Relaxed structures: In0.5625Al0.125Ga0.3125As/InP on InP(001)

Each layer is strained to the substrate's lattice, and an alloy is one quasirandom cell.

A superlattice of the two layers (Al2As24Ga9In37P24), relaxed in r2SCAN:
96
Lattice="8.3226 0 0 0 8.3226 0 0 0 35.3763" pbc="T T T"
Ga 0.014 4.185 0.677
Ga 4.151 4.183 0.686
In 0.015 8.305 0.733
Ga 4.149 8.3 0.7
As 6.243 4.167 2.015
As 2.084 4.252 2.07
As 6.126 8.321 2.136
As 2.199 8.223 2.192
In 2.119 2.114 3.594
In 6.195 2.123 3.645
Ga 2.126 6.198 3.599
In 6.206 6.204 3.654
As 0.126 6.239 5.033
As 0.02 2.076 5.122
As 4.129 2.185 5.247
As 4.039 6.127 5.158
In 0.073 4.179 6.655
Al 4.105 4.173 6.659
In 0.079 8.299 6.658
In 4.1 8.299 6.662
As 6.141 4.179 8.007
As 6.251 8.315 8.13
As 2.2 4.168 8.227
As 2.089 0.001 8.35
In 6.204 2.126 9.634
Al 2.116 6.208 9.648
In 6.202 6.205 9.64
Ga 2.119 2.123 9.657
As 0.097 6.126 11.03
As 0.103 2.193 11.058
As 4.055 2.085 11.181
As 4.059 6.24 11.155
Ga 0.058 4.178 12.51
Ga 4.108 4.18 12.536
In 0.052 8.306 12.486
Ga 4.099 8.305 12.538
As 6.249 4.162 13.8
As 6.151 0.002 13.874
As 2.077 4.247 13.971
As 2.161 8.233 14.045
In 6.222 2.103 15.421
In 6.226 6.222 15.42
In 2.094 2.098 15.486
Ga 2.096 6.222 15.467
As 0.085 6.24 16.894
As 4.075 6.218 16.928
As 4.177 2.098 17.034
As 8.301 2.08 16.997
In 0.011 4.187 18.529
In 0.011 8.294 18.529
In 4.148 8.292 18.534
In 4.148 4.188 18.576
P 2.068 4.166 20.037
P 6.252 4.185 20.011
P 2.078 8.315 20.023
P 6.243 8.296 19.997
In 2.076 2.076 21.496
In 6.244 2.076 21.461
In 2.075 6.245 21.51
In 6.244 6.244 21.509
P 4.169 2.08 22.954
P 8.313 2.079 22.959
P 4.16 6.242 22.975
P 8.321 6.243 22.982
In 4.162 0.005 24.44
In 8.319 0.005 24.443
In 4.162 4.156 24.442
In 8.319 4.156 24.444
P 2.078 0.002 25.912
P 6.241 0.001 25.914
P 2.079 4.159 25.917
P 6.24 4.16 25.92
In 2.077 2.077 27.391
In 6.243 2.077 27.39
In 2.077 6.245 27.391
In 6.243 6.245 27.39
P 4.161 2.069 28.856
P 8.321 2.078 28.868
P 8.319 6.246 28.874
P 4.162 6.253 28.862
In 4.163 4.158 30.308
In 8.318 4.158 30.343
In 4.164 0.004 30.353
In 8.318 0.004 30.354
P 2.08 0.005 31.828
P 6.241 0.013 31.841
P 6.222 4.149 31.8
P 2.097 4.158 31.786
In 2.098 2.1 33.285
In 6.221 2.1 33.322
In 2.099 6.224 33.271
In 6.223 6.224 33.271
P 8.322 6.151 34.713
P 4.14 2.079 34.828
P 0.017 2.177 34.758
P 4.162 6.244 34.782
